Relaxed structures from a DFT study of TaF adsorbed on N-terminated ε-TaN(10-11)

They can include metastable forms and reference structures, such as a clean host or a free molecule. Learned potentials proposed many of the starting structures, and made any amorphous part.

A slab (FN48Ta49), relaxed in rev-vdW-DF2 with the first 56 atoms held:
98
Lattice="10.7408 0 0 0 10.4199 0 0 0 25" pbc="T T F"
N 3.712 1.023 6
N 9.083 3.628 6
N 3.712 6.233 6
N 9.083 8.838 6
Ta 5.541 0 6.553
Ta 0.17 2.605 6.553
Ta 5.541 5.21 6.553
Ta 0.17 7.815 6.553
Ta 2.224 0 6.961
N 7.594 0.559 6.961
Ta 7.594 2.605 6.961
N 2.224 3.164 6.961
Ta 2.224 5.21 6.961
N 7.594 5.769 6.961
Ta 7.594 7.815 6.961
N 2.224 8.374 6.961
Ta 9.648 0 7.369
Ta 4.277 2.605 7.369
Ta 9.648 5.21 7.369
Ta 4.277 7.815 7.369
N 0.735 1.023 7.922
N 6.106 3.628 7.922
N 0.735 6.233 7.922
N 6.106 8.838 7.922
N 5.292 1.023 8.447
N 10.662 3.628 8.447
N 5.292 6.233 8.447
N 10.662 8.838 8.447
Ta 7.12 0 9
Ta 1.75 2.605 9
Ta 7.12 5.21 9
Ta 1.75 7.815 9
Ta 3.803 0 9.408
N 9.174 0.559 9.408
Ta 9.174 2.605 9.408
N 3.803 3.164 9.408
Ta 3.803 5.21 9.408
N 9.174 5.769 9.408
Ta 9.174 7.815 9.408
N 3.803 8.374 9.408
Ta 0.486 0 9.816
Ta 5.857 2.605 9.816
Ta 0.486 5.21 9.816
Ta 5.857 7.815 9.816
N 2.315 1.023 10.369
N 7.685 3.628 10.369
N 2.315 6.233 10.369
N 7.685 8.838 10.369
N 6.872 1.023 10.894
N 1.501 3.628 10.894
N 6.872 6.233 10.894
N 1.501 8.838 10.894
Ta 8.7 0 11.447
Ta 3.33 2.605 11.447
Ta 8.7 5.21 11.447
Ta 3.33 7.815 11.447
Ta 0.029 2.579 11.849
N 5.388 8.38 11.832
Ta 5.385 10.415 11.849
N 0.011 0.541 11.862
N 5.386 3.163 11.858
Ta 5.397 5.204 11.865
N 0.013 5.764 11.853
Ta 0.012 7.807 11.857
Ta 2.062 0.003 12.268
Ta 7.446 2.605 12.267
Ta 2.067 5.207 12.271
Ta 7.44 7.805 12.264
N 3.895 1.023 12.805
N 9.291 3.611 12.786
N 3.895 6.236 12.792
N 9.261 8.837 12.8
N 8.411 0.997 13.344
N 8.441 6.181 13.341
N 3.023 8.826 13.336
N 3.054 3.618 13.352
Ta 4.976 2.646 13.937
Ta 10.367 5.182 13.923
Ta 4.907 7.87 13.874
Ta 10.349 10.391 13.94
Ta 6.848 0.03 14.274
N 1.625 0.577 14.323
Ta 1.512 2.588 14.268
N 7.029 3.186 14.333
Ta 6.917 5.193 14.296
N 1.645 5.779 14.337
Ta 1.49 7.789 14.281
N 6.971 8.402 14.262
Ta 3.725 0.038 14.607
Ta 9.103 2.634 14.594
Ta 3.754 5.28 14.594
Ta 9.064 7.759 14.667
N 5.375 1.022 15.146
N 0.019 3.565 15.159
N 10.739 8.748 15.159
N 5.4 6.298 15.327
Ta 6.595 7.658 16.154
F 6.639 7.987 18.02

A slab (FN48Ta49), relaxed in rev-vdW-DF2 with the first 56 atoms held:
98
Lattice="10.7408 0 0 0 10.4199 0 0 0 25" pbc="T T F"
N 3.712 1.023 6
N 9.083 3.628 6
N 3.712 6.233 6
N 9.083 8.838 6
Ta 5.541 0 6.553
Ta 0.17 2.605 6.553
Ta 5.541 5.21 6.553
Ta 0.17 7.815 6.553
Ta 2.224 0 6.961
N 7.594 0.559 6.961
Ta 7.594 2.605 6.961
N 2.224 3.164 6.961
Ta 2.224 5.21 6.961
N 7.594 5.769 6.961
Ta 7.594 7.815 6.961
N 2.224 8.374 6.961
Ta 9.648 0 7.369
Ta 4.277 2.605 7.369
Ta 9.648 5.21 7.369
Ta 4.277 7.815 7.369
N 0.735 1.023 7.922
N 6.106 3.628 7.922
N 0.735 6.233 7.922
N 6.106 8.838 7.922
N 5.292 1.023 8.447
N 10.662 3.628 8.447
N 5.292 6.233 8.447
N 10.662 8.838 8.447
Ta 7.12 0 9
Ta 1.75 2.605 9
Ta 7.12 5.21 9
Ta 1.75 7.815 9
Ta 3.803 0 9.408
N 9.174 0.559 9.408
Ta 9.174 2.605 9.408
N 3.803 3.164 9.408
Ta 3.803 5.21 9.408
N 9.174 5.769 9.408
Ta 9.174 7.815 9.408
N 3.803 8.374 9.408
Ta 0.486 0 9.816
Ta 5.857 2.605 9.816
Ta 0.486 5.21 9.816
Ta 5.857 7.815 9.816
N 2.315 1.023 10.369
N 7.685 3.628 10.369
N 2.315 6.233 10.369
N 7.685 8.838 10.369
N 6.872 1.023 10.894
N 1.501 3.628 10.894
N 6.872 6.233 10.894
N 1.501 8.838 10.894
Ta 8.7 0 11.447
Ta 3.33 2.605 11.447
Ta 8.7 5.21 11.447
Ta 3.33 7.815 11.447
Ta 0.026 2.581 11.849
N 0.008 5.757 11.848
Ta 0.016 7.799 11.85
N 5.39 8.376 11.847
N 0.009 0.542 11.859
N 5.384 3.168 11.86
Ta 5.392 5.209 11.865
Ta 5.39 10.411 11.86
Ta 2.064 0.007 12.263
Ta 7.442 2.605 12.268
Ta 2.059 5.202 12.261
Ta 7.444 7.806 12.284
N 3.9 1.027 12.805
N 9.283 3.615 12.787
N 3.882 6.234 12.788
N 9.272 8.823 12.81
N 8.409 0.999 13.337
N 3.045 3.616 13.342
N 8.427 6.194 13.337
N 3.03 8.833 13.329
Ta 4.971 2.649 13.94
Ta 10.352 5.199 13.919
Ta 4.892 7.861 13.895
Ta 10.36 10.409 13.937
Ta 6.844 0.056 14.29
N 1.63 0.586 14.322
Ta 1.498 2.599 14.269
N 7.025 3.187 14.339
Ta 6.909 5.203 14.318
N 1.622 5.763 14.336
Ta 1.504 7.786 14.257
N 7.001 8.431 14.349
Ta 3.718 0.046 14.603
Ta 9.095 2.634 14.594
Ta 3.697 5.27 14.586
Ta 9.114 7.767 14.666
N 0.051 8.778 15.137
N 5.361 1.032 15.165
N 0.009 3.574 15.161
N 5.311 6.266 15.354
Ta 6.618 7.492 16.096
F 8.494 7.982 16.764
